Relaxed structures: Cmcm Fe3Al2Si4(010) on I41md NbAs(001)

3 cells of Fe3Al2Si4(010) on 9 of NbAs(001), with [10-1] along [010]; the film is strained by +1.7% and −2.4% in the plane and +0.2% along its normal. The learned potential PET-MAD placed the film on the substrate, for up to three pairs of terminations. DFT then relaxed up to 6 Å on each side of the interface, with the rest of the substrate held and the rest of the film rigid, and the same atoms of each slab alone.

The interface (24 Al, 36 As, 36 Fe, 36 Nb and 48 Si atoms), relaxed in r2SCAN+rVV10:
180
Lattice="-10.3606 0 0 -3.4535 -10.3606 0 0 0 35.84" pbc="T T F"
As -12.09 -8.641 6.822
As -8.636 -8.641 6.822
As -5.183 -8.641 6.822
As -8.636 -5.187 6.822
As -5.183 -5.187 6.822
As -1.729 -5.187 6.822
As -8.636 -1.734 6.822
As -5.183 -1.734 6.822
As -1.729 -1.734 6.822
Nb -10.36 -6.913 7.746
Nb -6.907 -6.913 7.746
Nb -3.453 -6.913 7.746
Nb -10.36 -3.46 7.746
Nb -6.907 -3.46 7.746
Nb -3.453 -3.46 7.746
Nb -10.36 -0.006 7.746
Nb -6.907 -0.006 7.746
Nb -3.453 -0.006 7.746
As -10.36 -8.641 9.745
As -6.906 -8.641 9.745
As -3.453 -8.641 9.745
As -10.36 -5.187 9.745
As -6.906 -5.187 9.745
As -3.453 -5.187 9.745
As -10.36 -1.734 9.745
As -6.906 -1.734 9.745
As -3.453 -1.734 9.745
Nb -12.086 -6.912 10.718
Nb -8.633 -6.912 10.718
Nb -5.179 -6.912 10.718
Nb -8.633 -3.459 10.718
Nb -5.179 -3.459 10.718
Nb -1.725 -3.459 10.718
Nb -8.633 -0.005 10.718
Nb -5.179 -0.005 10.718
Nb -1.725 -0.005 10.718
As -6.899 -3.467 12.65
As -6.895 -10.357 12.697
As -3.47 -10.357 12.663
As -10.357 -10.34 12.667
As -10.38 -6.924 12.673
As -6.89 -6.943 12.678
As -3.449 -6.901 12.67
As -10.381 -3.459 12.66
As -3.441 -3.441 12.68
Nb -12.102 -8.624 13.644
Nb -8.645 -5.223 13.579
Nb -5.174 -5.183 13.612
Nb -8.642 -1.718 13.555
Nb -5.188 -1.711 13.627
Nb -5.156 -8.651 13.685
Nb -8.642 -8.636 13.675
Nb -1.727 -5.165 13.675
Nb -1.721 -1.731 13.688
As -8.677 -3.479 15.406
As -5.137 -3.419 15.542
As -8.712 -0.027 15.504
As -8.668 -10.351 15.632
As -12.092 -6.908 15.638
As -8.637 -6.898 15.62
As -5.064 -6.914 15.591
As -1.719 -3.407 15.722
As -1.697 -0.033 15.693
Nb -6.85 -5.097 16.34
Nb -7.067 -1.769 16.386
Nb -6.814 -8.527 16.515
Nb -10.445 -8.695 16.576
Nb -3.368 -8.715 16.644
Nb -3.455 -5.188 16.595
Nb -10.317 -5.112 16.627
Nb -3.556 -1.723 16.585
Nb -10.231 -1.749 16.878
Si -8.615 -3.663 17.915
Si -11.822 -10.284 18.141
Al -4.766 -7.156 18.285
Al -5.758 -2.888 18.327
Al -2.18 -0.151 18.331
Al -8.302 -9.687 18.375
Si -10.746 -6.865 18.409
Al -7.242 -6.37 18.511
Al -3.293 -3.639 18.602
Fe -8.082 -1.97 19.384
Fe -10.355 -0.872 19.415
Fe -12.694 -8.038 19.505
Fe -9.268 -5.401 19.538
Fe -5.234 -5.015 19.453
Fe -11.583 -4.653 19.462
Fe -4.01 -1.499 19.529
Fe -10.434 -8.916 19.566
Fe -6.446 -8.454 19.576
Si -3.105 -5.877 19.759
Si -1.785 -2.255 19.791
Si -6.19 -0.757 19.833
Si -4.264 -9.142 19.858
Si -7.311 -4.192 19.91
Si -8.612 -7.66 19.953
Si -9.876 -3.195 20.212
Si -12.121 -10.15 20.605
Si -11.054 -6.676 20.709
Si -5.799 -6.714 20.839
Si -4.648 -3.252 20.826
Si -6.953 -10.166 20.882
Si -3.342 -7.613 21.543
Si -2.225 -4.166 21.468
Si -7.096 -2.333 21.499
Si -1.044 -0.673 21.51
Si -9.397 -9.285 21.584
Si -8.236 -5.778 21.564
Fe -4.082 -5.431 21.918
Fe -10.389 -4.882 21.918
Fe -6.346 -4.531 21.937
Fe -2.896 -1.964 21.897
Fe -9.261 -1.584 21.881
Fe -5.207 -1.112 21.936
Fe -5.241 -8.858 21.952
Fe -11.563 -8.435 21.999
Fe -7.535 -7.978 21.969
Al -13.431 -9.675 23.039
Al -9.692 -7.177 23.043
Al -12.28 -6.184 23.04
Al -8.533 -3.709 23.031
Al -11.144 -2.76 22.999
Al -7.407 -0.308 23.033
Si -6.964 -10.145 23.226
Si -5.803 -6.702 23.213
Si -4.644 -3.237 23.204
Si -11.559 -8.426 24.295
Si -10.408 -4.972 24.295
Si -9.256 -1.518 24.295
Al -5.074 -8.911 24.454
Al -7.688 -7.933 24.455
Al -3.922 -5.457 24.454
Al -6.536 -4.48 24.455
Al -2.771 -2.004 24.454
Al -5.385 -1.026 24.455
Fe -6.957 -10.149 25.523
Fe -5.806 -6.695 25.523
Fe -4.654 -3.242 25.523
Fe -13.282 -9.694 25.562
Fe -9.843 -7.153 25.564
Fe -12.131 -6.241 25.562
Fe -8.692 -3.699 25.564
Fe -10.98 -2.787 25.562
Fe -7.541 -0.246 25.564
Si -9.132 -9.333 25.939
Si -3.628 -7.513 25.937
Si -7.981 -5.879 25.939
Si -2.477 -4.059 25.937
Si -6.83 -2.426 25.939
Si -1.325 -0.606 25.937
Si -11.563 -8.422 26.628
Si -10.412 -4.968 26.628
Si -9.261 -1.515 26.628
Si -6.385 -8.421 26.85
Si -5.234 -4.967 26.85
Si -4.083 -1.514 26.85
Si -3.96 -9.333 27.655
Si -8.804 -7.51 27.658
Si -2.809 -5.879 27.655
Si -7.653 -4.056 27.658
Si -1.657 -2.426 27.655
Si -6.501 -0.603 27.658
Fe -12.136 -10.147 27.983
Fe -8.087 -9.686 27.963
Fe -4.676 -7.159 27.956
Fe -10.985 -6.694 27.983
Fe -6.936 -6.233 27.963
Fe -3.525 -3.706 27.956
Fe -9.834 -3.24 27.983
Fe -5.784 -2.779 27.963
Fe -2.374 -0.252 27.956
Al -10.3 -8.907 29.026
Al -12.821 -7.939 29.022
Al -9.149 -5.453 29.026
Al -11.67 -4.485 29.022
Al -7.998 -2 29.026
Al -10.519 -1.032 29.022
Si -6.358 -8.434 29.173
Si -5.207 -4.981 29.173
Si -4.055 -1.527 29.173

The strained slab of Cmcm Fe3Al2Si4(010) alone (24 Al, 36 Fe and 48 Si atoms), relaxed in r2SCAN+rVV10:
108
Lattice="-10.3606 0 0 -3.4535 -10.3606 0 0 0 24" pbc="T T F"
Si -11.861 -10.274 6.538
Si -11.325 -6.509 6.538
Si -9.532 -3.438 6.523
Al -8.223 -9.651 6.683
Al -4.54 -7.168 6.699
Al -7.078 -6.21 6.68
Al -3.394 -3.709 6.693
Al -5.932 -2.747 6.722
Al -2.239 -0.256 6.658
Fe -10.428 -8.816 7.748
Fe -6.385 -8.409 7.712
Fe -9.304 -5.481 7.729
Fe -5.241 -4.956 7.701
Fe -11.55 -4.458 7.735
Fe -8.138 -1.961 7.737
Fe -4.104 -1.492 7.704
Fe -10.405 -1.031 7.742
Fe -12.714 -7.973 7.756
Si -7.443 -4.161 8.049
Si -1.922 -2.287 8.045
Si -4.226 -9.23 8.055
Si -8.532 -7.615 8.066
Si -3.048 -5.769 8.058
Si -6.281 -0.66 8.05
Si -12.18 -10.115 8.872
Si -10.981 -6.697 8.882
Si -9.884 -3.195 8.853
Si -6.964 -10.135 9.063
Si -5.814 -6.682 9.068
Si -4.67 -3.223 9.068
Si -9.414 -9.213 9.768
Si -3.379 -7.598 9.767
Si -8.264 -5.772 9.76
Si -2.227 -4.131 9.756
Si -7.101 -2.312 9.755
Si -1.064 -0.69 9.761
Fe -4.099 -5.396 10.148
Fe -6.386 -4.512 10.145
Fe -5.234 -1.045 10.15
Fe -5.254 -8.856 10.162
Fe -11.576 -8.41 10.225
Fe -7.526 -7.962 10.168
Fe -10.421 -4.945 10.201
Fe -2.955 -1.941 10.152
Fe -9.263 -1.501 10.217
Al -13.454 -9.653 11.285
Al -9.697 -7.161 11.285
Al -12.301 -6.192 11.267
Al -8.543 -3.71 11.265
Al -11.149 -2.741 11.279
Al -7.39 -0.258 11.272
Si -6.97 -10.131 11.44
Si -5.819 -6.678 11.442
Si -4.665 -3.223 11.44
Si -11.571 -8.408 12.533
Si -10.42 -4.954 12.533
Si -9.269 -1.501 12.533
Al -5.086 -8.893 12.692
Al -7.7 -7.915 12.694
Al -3.935 -5.439 12.692
Al -6.549 -4.462 12.694
Al -2.784 -1.986 12.692
Al -5.398 -1.008 12.694
Fe -6.969 -10.131 13.761
Fe -13.295 -9.676 13.8
Fe -9.855 -7.135 13.803
Fe -5.818 -6.677 13.761
Fe -12.143 -6.223 13.8
Fe -8.704 -3.681 13.803
Fe -4.667 -3.224 13.761
Fe -10.992 -2.769 13.8
Fe -7.553 -0.228 13.803
Si -9.144 -9.315 14.178
Si -3.64 -7.495 14.175
Si -7.993 -5.861 14.178
Si -2.489 -4.042 14.175
Si -6.842 -2.408 14.178
Si -1.338 -0.588 14.175
Si -11.576 -8.404 14.867
Si -10.425 -4.95 14.867
Si -9.273 -1.497 14.867
Si -6.398 -8.403 15.089
Si -5.247 -4.949 15.089
Si -4.095 -1.496 15.089
Si -3.972 -9.315 15.894
Si -8.816 -7.492 15.896
Si -2.821 -5.861 15.894
Si -7.665 -4.038 15.896
Si -1.67 -2.408 15.894
Si -6.514 -0.585 15.896
Fe -12.149 -10.129 16.222
Fe -8.099 -9.668 16.202
Fe -4.689 -7.141 16.195
Fe -10.998 -6.676 16.222
Fe -6.948 -6.215 16.202
Fe -3.537 -3.688 16.195
Fe -9.846 -3.222 16.222
Fe -5.797 -2.761 16.202
Fe -2.386 -0.234 16.195
Al -10.313 -8.889 17.265
Al -12.834 -7.921 17.261
Al -9.162 -5.435 17.265
Al -11.682 -4.467 17.261
Al -8.011 -1.982 17.265
Al -10.531 -1.014 17.261
Si -6.37 -8.416 17.412
Si -5.219 -4.963 17.412
Si -4.068 -1.509 17.412

The interface (24 Al, 36 As, 36 Fe, 36 Nb and 48 Si atoms), relaxed in r2SCAN+rVV10:
180
Lattice="-10.3606 0 0 -3.4535 -10.3606 0 0 0 38.4" pbc="T T F"
As -12.09 -8.641 7.686
As -8.636 -8.641 7.686
As -5.183 -8.641 7.686
As -8.636 -5.187 7.686
As -5.183 -5.187 7.686
As -1.729 -5.187 7.686
As -8.636 -1.734 7.686
As -5.183 -1.734 7.686
As -1.729 -1.734 7.686
Nb -10.36 -6.913 8.611
Nb -6.907 -6.913 8.611
Nb -3.453 -6.913 8.611
Nb -10.36 -3.46 8.611
Nb -6.907 -3.46 8.611
Nb -3.453 -3.46 8.611
Nb -10.36 -0.006 8.611
Nb -6.907 -0.006 8.611
Nb -3.453 -0.006 8.611
As -10.36 -8.641 10.61
As -6.906 -8.641 10.61
As -3.453 -8.641 10.61
As -10.36 -5.187 10.61
As -6.906 -5.187 10.61
As -3.453 -5.187 10.61
As -10.36 -1.734 10.61
As -6.906 -1.734 10.61
As -3.453 -1.734 10.61
Nb -12.086 -6.912 11.582
Nb -8.633 -6.912 11.582
Nb -5.179 -6.912 11.582
Nb -8.633 -3.459 11.582
Nb -5.179 -3.459 11.582
Nb -1.725 -3.459 11.582
Nb -8.633 -0.005 11.582
Nb -5.179 -0.005 11.582
Nb -1.725 -0.005 11.582
As -10.357 -6.903 13.54
As -3.466 -6.909 13.532
As -10.359 -3.458 13.55
As -6.895 -3.474 13.541
As -3.463 -3.443 13.542
As -10.361 -0.014 13.54
As -6.892 -0.009 13.532
As -6.908 -10.357 13.555
As -6.904 -6.921 13.555
Nb -12.086 -8.639 14.447
Nb -8.634 -8.64 14.54
Nb -5.178 -8.637 14.54
Nb -8.632 -5.209 14.522
Nb -5.178 -5.194 14.529
Nb -1.749 -5.169 14.491
Nb -8.609 -1.748 14.491
Nb -5.18 -1.723 14.529
Nb -1.727 -1.708 14.522
As -12.146 -6.901 16.381
As -8.572 -0.016 16.381
As -8.603 -10.355 16.547
As -8.633 -6.911 16.536
As -5.209 -6.922 16.547
As -8.578 -3.512 16.467
As -5.18 -3.458 16.486
As -1.78 -3.405 16.467
As -1.726 -0.006 16.536
Nb -10.476 -5.213 17.29
Nb -10.244 -1.704 17.29
Nb -10.414 -8.68 17.376
Nb -3.397 -8.597 17.375
Nb -3.584 -5.1 17.487
Nb -6.776 -1.816 17.487
Nb -6.896 -5.215 17.647
Nb -3.462 -1.703 17.646
Nb -6.906 -8.638 17.669
Al -12.451 -6.538 19.002
Al -9.067 -3.832 19.045
Al -1.292 -3.083 19.044
Al -8.271 -0.378 19.001
Al -3.758 -10.106 19.296
Al -10.056 -7.169 19.296
Fe -4.486 -5.471 19.91
Fe -5.875 -1.443 19.911
Fe -5.767 -9.082 19.983
Fe -8.048 -8.194 19.983
Fe -6.866 -4.521 20.034
Fe -3.494 -2.394 20.034
Fe -12.088 -8.638 20.076
Fe -10.832 -5.152 20.232
Fe -9.89 -1.763 20.232
Si -9.91 -9.52 20.29
Si -3.905 -7.755 20.29
Si -6.265 -6.814 20.327
Si -4.097 -0.101 20.336
Si -8.571 -5.895 20.546
Si -2.63 -4.45 20.504
Si -7.731 -2.464 20.504
Si -1.789 -1.021 20.544
Si -5.181 -3.457 21.142
Si -12.673 -10.354 21.473
Si -11.502 -6.921 21.473
Si -10.36 -3.458 21.552
Si -4.754 -9.423 22.055
Si -9.061 -7.852 22.056
Si -3.636 -6.002 22.071
Si -6.726 -0.912 22.071
Si -7.882 -4.31 22.198
Si -2.479 -2.604 22.197
Fe -10.935 -9.093 22.466
Fe -6.907 -8.639 22.455
Fe -2.881 -8.182 22.466
Fe -9.739 -5.63 22.54
Fe -5.765 -5.223 22.529
Fe -4.596 -1.691 22.529
Fe -0.623 -1.285 22.541
Fe -1.702 -4.786 22.571
Fe -8.66 -2.128 22.57
Al -8.759 -9.874 23.573
Al -5.056 -7.401 23.571
Al -7.626 -6.461 23.588
Al -3.925 -3.981 23.621
Al -6.436 -2.933 23.621
Al -2.735 -0.453 23.588
Si -11.515 -6.914 23.81
Si -10.363 -3.456 23.847
Si -9.21 0.001 23.81
Si -6.905 -8.638 24.891
Si -5.754 -5.185 24.891
Si -4.603 -1.731 24.891
Al -10.783 -9.108 25.044
Al -3.034 -8.167 25.046
Al -9.631 -5.654 25.044
Al -1.883 -4.713 25.046
Al -8.48 -2.201 25.044
Al -0.732 -1.26 25.046
Fe -8.62 -9.907 26.134
Fe -5.199 -7.368 26.138
Fe -11.513 -6.91 26.096
Fe -7.469 -6.453 26.134
Fe -4.048 -3.914 26.138
Fe -10.362 -3.456 26.096
Fe -6.318 -3 26.134
Fe -2.897 -0.461 26.138
Fe -9.211 -0.003 26.096
Si -4.492 -9.552 26.517
Si -9.324 -7.723 26.514
Si -3.34 -6.098 26.517
Si -8.173 -4.27 26.514
Si -2.189 -2.645 26.517
Si -7.022 -0.816 26.514
Si -6.911 -8.636 27.256
Si -5.76 -5.183 27.256
Si -4.609 -1.729 27.256
Si -12.094 -8.634 27.417
Si -10.943 -5.181 27.417
Si -9.791 -1.727 27.417
Si -9.659 -9.546 28.214
Si -4.161 -7.728 28.219
Si -8.508 -6.093 28.214
Si -3.01 -4.274 28.219
Si -7.357 -2.639 28.214
Si -1.859 -0.821 28.219
Fe -3.426 -9.912 28.527
Fe -10.393 -7.363 28.521
Fe -2.274 -6.459 28.527
Fe -9.242 -3.909 28.521
Fe -1.123 -3.005 28.527
Fe -8.09 -0.456 28.521
Fe -6.334 -6.908 28.56
Fe -5.183 -3.455 28.56
Fe -4.032 -0.001 28.56
Si -12.065 -8.65 29.736
Si -10.914 -5.196 29.736
Si -9.763 -1.743 29.736
Al -5.544 -9.148 29.774
Al -8.268 -8.13 29.763
Al -4.393 -5.694 29.774
Al -7.116 -4.676 29.763
Al -3.242 -2.241 29.774
Al -5.965 -1.223 29.763
Si -6.332 -6.912 30.89
Si -5.181 -3.458 30.89
Si -4.029 -0.004 30.89

The strained slab of Cmcm Fe3Al2Si4(010) alone (24 Al, 36 Fe and 48 Si atoms), relaxed in r2SCAN+rVV10:
108
Lattice="-10.3606 0 0 -3.4535 -10.3606 0 0 0 25.6" pbc="T T F"
Al -3.545 -9.878 6.873
Al -10.268 -7.394 6.873
Al -2.394 -6.425 6.873
Al -9.117 -3.94 6.873
Al -1.243 -2.971 6.873
Al -7.966 -0.487 6.872
Fe -5.726 -9.089 7.939
Fe -12.087 -8.636 7.903
Fe -8.087 -8.183 7.939
Fe -4.575 -5.636 7.939
Fe -10.936 -5.182 7.904
Fe -6.936 -4.729 7.939
Fe -3.423 -2.182 7.939
Fe -9.785 -1.729 7.904
Fe -5.785 -1.276 7.939
Si -9.908 -9.465 8.228
Si -3.905 -7.807 8.228
Si -8.757 -6.011 8.228
Si -2.754 -4.354 8.228
Si -7.606 -2.558 8.228
Si -1.603 -0.9 8.228
Si -6.331 -6.909 8.666
Si -5.18 -3.456 8.667
Si -4.029 -0.002 8.666
Si -11.511 -6.909 9.247
Si -10.36 -3.456 9.247
Si -9.209 -0.002 9.247
Si -4.737 -9.447 9.924
Si -9.076 -7.825 9.924
Si -3.586 -5.994 9.924
Si -7.925 -4.371 9.924
Si -2.434 -2.54 9.924
Si -6.774 -0.918 9.924
Fe -10.941 -9.084 10.326
Fe -6.906 -8.636 10.319
Fe -2.872 -8.188 10.326
Fe -9.79 -5.631 10.326
Fe -5.755 -5.183 10.319
Fe -1.721 -4.734 10.326
Fe -8.639 -2.177 10.326
Fe -4.604 -1.729 10.319
Fe -0.57 -1.281 10.326
Al -8.77 -9.885 11.404
Al -5.043 -7.388 11.403
Al -7.619 -6.431 11.404
Al -3.892 -3.934 11.403
Al -6.468 -2.978 11.404
Al -2.741 -0.48 11.403
Si -11.512 -6.909 11.601
Si -10.361 -3.456 11.601
Si -9.21 -0.002 11.601
Si -6.904 -8.637 12.688
Si -5.753 -5.184 12.688
Si -4.601 -1.73 12.688
Al -10.781 -9.107 12.842
Al -3.033 -8.166 12.844
Al -9.63 -5.653 12.842
Al -1.882 -4.712 12.844
Al -8.479 -2.2 12.842
Al -0.731 -1.259 12.844
Fe -8.619 -9.906 13.932
Fe -5.198 -7.367 13.935
Fe -11.512 -6.909 13.893
Fe -7.468 -6.452 13.932
Fe -4.047 -3.913 13.935
Fe -10.361 -3.455 13.893
Fe -6.317 -2.999 13.932
Fe -2.896 -0.46 13.935
Fe -9.21 -0.001 13.893
Si -4.491 -9.551 14.315
Si -9.323 -7.722 14.312
Si -3.339 -6.097 14.315
Si -8.172 -4.269 14.312
Si -2.188 -2.644 14.315
Si -7.021 -0.815 14.312
Si -6.91 -8.635 15.054
Si -5.759 -5.182 15.054
Si -4.607 -1.728 15.054
Si -12.093 -8.633 15.215
Si -10.941 -5.18 15.215
Si -9.79 -1.726 15.215
Si -9.658 -9.545 16.011
Si -4.16 -7.727 16.017
Si -8.507 -6.092 16.011
Si -3.009 -4.273 16.017
Si -7.356 -2.638 16.011
Si -1.858 -0.82 16.017
Fe -3.425 -9.911 16.324
Fe -10.392 -7.362 16.319
Fe -2.273 -6.458 16.324
Fe -9.24 -3.908 16.319
Fe -1.122 -3.004 16.324
Fe -8.089 -0.454 16.319
Fe -6.333 -6.907 16.358
Fe -5.182 -3.454 16.358
Fe -4.031 0 16.358
Si -12.064 -8.649 17.534
Si -10.913 -5.195 17.534
Si -9.762 -1.742 17.534
Al -5.543 -9.147 17.572
Al -8.267 -8.129 17.561
Al -4.392 -5.693 17.572
Al -7.115 -4.675 17.561
Al -3.241 -2.24 17.572
Al -5.964 -1.222 17.561
Si -6.331 -6.91 18.688
Si -5.179 -3.457 18.688
Si -4.028 -0.003 18.688

The interface (24 Al, 36 As, 36 Fe, 36 Nb and 48 Si atoms), relaxed in r2SCAN+rVV10:
180
Lattice="-10.3606 0 0 -3.4535 -10.3606 0 0 0 35.84" pbc="T T F"
As -12.09 -8.641 6.529
As -8.636 -8.641 6.529
As -5.183 -8.641 6.529
As -8.636 -5.187 6.529
As -5.183 -5.187 6.529
As -1.729 -5.187 6.529
As -8.636 -1.734 6.529
As -5.183 -1.734 6.529
As -1.729 -1.734 6.529
Nb -10.36 -6.913 7.453
Nb -6.907 -6.913 7.453
Nb -3.453 -6.913 7.453
Nb -10.36 -3.46 7.453
Nb -6.907 -3.46 7.453
Nb -3.453 -3.46 7.453
Nb -10.36 -0.006 7.453
Nb -6.907 -0.006 7.453
Nb -3.453 -0.006 7.453
As -10.36 -8.641 9.452
As -6.906 -8.641 9.452
As -3.453 -8.641 9.452
As -10.36 -5.187 9.452
As -6.906 -5.187 9.452
As -3.453 -5.187 9.452
As -10.36 -1.734 9.452
As -6.906 -1.734 9.452
As -3.453 -1.734 9.452
Nb -12.086 -6.912 10.425
Nb -8.633 -6.912 10.425
Nb -5.179 -6.912 10.425
Nb -8.633 -3.459 10.425
Nb -5.179 -3.459 10.425
Nb -1.725 -3.459 10.425
Nb -8.633 -0.005 10.425
Nb -5.179 -0.005 10.425
Nb -1.725 -0.005 10.425
As -10.33 -6.898 12.376
As -6.888 -6.891 12.406
As -3.476 -6.874 12.373
As -6.868 -3.459 12.402
As -10.348 -3.442 12.376
As -3.483 -3.411 12.396
As -6.859 -0.015 12.385
As -3.457 -0.001 12.41
As -0.008 -0.005 12.37
Nb -12.077 -8.64 13.252
Nb -1.735 -5.113 13.286
Nb -8.607 -1.754 13.309
Nb -8.601 -8.638 13.412
Nb -5.172 -8.619 13.361
Nb -8.612 -5.171 13.364
Nb -1.725 -1.72 13.362
Nb -5.169 -5.143 13.451
Nb -5.172 -1.724 13.475
As -12.101 -6.866 15.082
As -8.514 -0.004 15.152
As -8.542 -3.458 15.341
As -1.807 -3.425 15.329
As -5.177 -10.358 15.358
As -8.531 -6.909 15.376
As -5.207 -6.865 15.409
As -8.543 -10.35 15.466
As -5.166 -3.426 15.531
Nb -3.356 -8.585 16.027
Nb -10.391 -8.578 16.136
Nb -10.4 -5.234 16.08
Nb -10.273 -1.681 16.13
Nb -6.79 -8.63 16.365
Nb -3.418 -5.247 16.359
Nb -6.905 -1.651 16.419
Nb -6.948 -5.157 16.487
Nb -3.372 -1.703 16.542
Si -12.748 -10.23 17.72
Si -11.772 -6.989 17.663
Si -10.515 -3.484 17.845
Si -7.982 -8.471 18.547
Si -5.43 -5.462 18.533
Si -5.187 -1.358 18.543
Al -9.654 -5.805 18.631
Al -1.048 -1.16 18.622
Al -3.468 -8.049 18.675
Al -8.624 -2.136 18.724
Al -10.747 -9.18 18.768
Al -2.077 -4.75 18.796
Fe -6.535 -2.993 19.813
Fe -3.124 -0.474 19.829
Fe -7.679 -6.457 19.884
Fe -4.189 -3.912 19.858
Fe -12.835 -10.325 19.971
Fe -5.394 -7.345 19.964
Fe -11.721 -6.921 19.968
Fe -10.564 -3.436 20.008
Fe -8.84 -9.915 20.093
Si -8.411 -4.267 20.231
Si -4.683 -9.555 20.259
Si -3.516 -6.113 20.326
Si -2.346 -2.614 20.26
Si -9.566 -7.69 20.385
Si -7.246 -0.799 20.356
Si -7.071 -8.641 20.889
Si -5.977 -5.142 20.881
Si -4.79 -1.758 20.897
Si -12.294 -8.617 21.279
Si -11.126 -5.188 21.258
Si -9.993 -1.69 21.257
Si -3.201 -4.254 21.943
Si -7.543 -2.651 21.927
Si -2.074 -0.801 21.939
Si -4.362 -7.721 21.975
Si -8.685 -6.064 21.962
Si -9.891 -9.525 22.052
Fe -3.657 -9.906 22.348
Fe -9.41 -3.886 22.344
Fe -5.377 -3.453 22.316
Fe -10.577 -7.317 22.397
Fe -6.536 -6.885 22.354
Fe -2.497 -6.447 22.38
Fe -1.346 -2.992 22.355
Fe -8.281 -0.45 22.394
Fe -4.219 -0.002 22.36
Al -5.807 -9.119 23.454
Al -8.396 -8.121 23.46
Al -4.643 -5.654 23.452
Al -7.254 -4.68 23.458
Al -3.494 -2.203 23.45
Al -6.111 -1.254 23.457
Si -12.285 -8.624 23.642
Si -11.134 -5.171 23.642
Si -9.983 -1.717 23.642
Si -7.678 -10.354 24.702
Si -6.527 -6.9 24.702
Si -5.375 -3.447 24.702
Al -3.786 -9.871 24.899
Al -10.425 -7.377 24.897
Al -2.635 -6.417 24.899
Al -9.274 -3.924 24.897
Al -1.484 -2.964 24.899
Al -8.123 -0.47 24.897
Fe -5.96 -9.079 25.968
Fe -12.288 -8.626 25.951
Fe -8.253 -8.169 25.965
Fe -4.809 -5.625 25.968
Fe -11.137 -5.172 25.951
Fe -7.102 -4.715 25.965
Fe -3.658 -2.172 25.968
Fe -9.985 -1.718 25.951
Fe -5.951 -1.262 25.965
Si -10.119 -9.432 26.353
Si -4.09 -7.815 26.358
Si -8.968 -5.978 26.353
Si -2.938 -4.361 26.358
Si -7.817 -2.525 26.353
Si -1.787 -0.907 26.358
Si -7.682 -10.349 27.026
Si -6.53 -6.895 27.026
Si -5.379 -3.442 27.026
Si -12.864 -10.35 27.57
Si -11.712 -6.897 27.57
Si -10.561 -3.443 27.57
Si -4.924 -9.45 28.062
Si -9.289 -7.791 28.056
Si -3.773 -5.996 28.062
Si -8.137 -4.338 28.056
Si -2.622 -2.543 28.062
Si -6.986 -0.884 28.056
Fe -11.099 -9.079 28.349
Fe -9.948 -5.626 28.349
Fe -8.797 -2.172 28.349
Fe -7.105 -8.62 28.367
Fe -3.108 -8.165 28.355
Fe -5.954 -5.166 28.367
Fe -1.957 -4.712 28.355
Fe -4.803 -1.713 28.367
Fe -0.806 -1.258 28.355
Al -8.927 -9.857 29.403
Al -5.285 -7.382 29.406
Al -7.776 -6.403 29.403
Al -4.134 -3.929 29.406
Al -6.625 -2.95 29.403
Al -2.983 -0.475 29.406

The strained slab of Cmcm Fe3Al2Si4(010) alone (24 Al, 36 Fe and 48 Si atoms), relaxed in r2SCAN+rVV10:
108
Lattice="-10.3606 0 0 -3.4535 -10.3606 0 0 0 25.6" pbc="T T F"
Si -12.69 -10.309 6.806
Si -11.568 -6.865 6.812
Si -10.442 -3.405 6.787
Al -9.647 -5.591 7.95
Al -0.836 -1.192 7.939
Al -10.813 -9.074 8.021
Si -7.386 -8.289 8.007
Al -3.134 -8.102 7.962
Si -5.429 -5.319 8.025
Al -1.967 -4.625 7.999
Al -8.523 -2.182 7.967
Si -5.063 -1.502 7.999
Fe -12.698 -10.329 9.249
Fe -8.673 -9.841 9.222
Fe -5.265 -7.379 9.191
Fe -11.568 -6.851 9.24
Fe -7.5 -6.267 9.19
Fe -4.097 -3.839 9.248
Fe -6.397 -3.029 9.23
Fe -2.94 -0.437 9.222
Fe -10.436 -3.392 9.265
Si -4.507 -9.543 9.53
Si -9.375 -7.625 9.545
Si -3.394 -6.054 9.543
Si -7.087 -0.797 9.547
Si -8.32 -4.174 9.569
Si -2.213 -2.586 9.552
Si -6.916 -8.63 10.311
Si -4.631 -1.696 10.32
Si -5.822 -5.119 10.375
Si -12.14 -8.588 10.535
Si -11 -5.126 10.542
Si -9.844 -1.677 10.545
Si -9.715 -9.492 11.235
Si -4.232 -7.688 11.224
Si -8.537 -6.031 11.239
Si -1.932 -0.762 11.243
Si -3.068 -4.217 11.251
Si -7.399 -2.601 11.254
Fe -3.496 -9.876 11.639
Fe -10.421 -7.289 11.628
Fe -2.359 -6.422 11.63
Fe -8.118 -0.402 11.639
Fe -7.551 -10.313 11.681
Fe -6.392 -6.88 11.672
Fe -9.289 -3.843 11.664
Fe -5.232 -3.388 11.691
Fe -1.202 -2.956 11.656
Al -8.28 -8.094 12.745
Al -4.502 -5.632 12.745
Al -5.65 -9.078 12.759
Al -7.123 -4.644 12.768
Al -3.345 -2.165 12.765
Al -5.979 -1.184 12.754
Si -12.146 -8.585 12.933
Si -10.994 -5.132 12.933
Si -9.843 -1.678 12.933
Si -7.538 -10.315 13.994
Si -6.387 -6.861 13.994
Si -5.236 -3.408 13.994
Al -3.646 -9.832 14.19
Al -10.286 -7.338 14.188
Al -2.495 -6.378 14.19
Al -9.134 -3.885 14.188
Al -1.344 -2.925 14.19
Al -7.983 -0.431 14.188
Fe -12.148 -8.586 15.242
Fe -10.997 -5.133 15.242
Fe -9.846 -1.679 15.242
Fe -5.82 -9.04 15.259
Fe -8.113 -8.13 15.256
Fe -4.669 -5.586 15.259
Fe -6.962 -4.676 15.256
Fe -3.518 -2.133 15.259
Fe -5.811 -1.223 15.256
Si -9.98 -9.393 15.645
Si -3.95 -7.776 15.65
Si -8.829 -5.939 15.645
Si -2.798 -4.322 15.65
Si -7.677 -2.486 15.645
Si -1.647 -0.869 15.65
Si -7.542 -10.31 16.317
Si -6.391 -6.856 16.317
Si -5.239 -3.402 16.317
Si -12.724 -10.311 16.861
Si -11.573 -6.858 16.861
Si -10.421 -3.404 16.861
Si -9.149 -7.752 17.347
Si -7.997 -4.299 17.347
Si -6.846 -0.845 17.347
Si -4.784 -9.411 17.354
Si -3.633 -5.957 17.354
Si -2.482 -2.504 17.354
Fe -10.96 -9.04 17.64
Fe -2.969 -8.126 17.646
Fe -9.808 -5.587 17.64
Fe -1.817 -4.673 17.646
Fe -8.657 -2.133 17.64
Fe -0.666 -1.219 17.646
Fe -6.965 -8.581 17.659
Fe -5.814 -5.127 17.659
Fe -4.663 -1.674 17.659
Al -8.787 -9.818 18.695
Al -5.146 -7.343 18.698
Al -7.636 -6.364 18.695
Al -3.994 -3.89 18.698
Al -6.485 -2.911 18.695
Al -2.843 -0.436 18.698
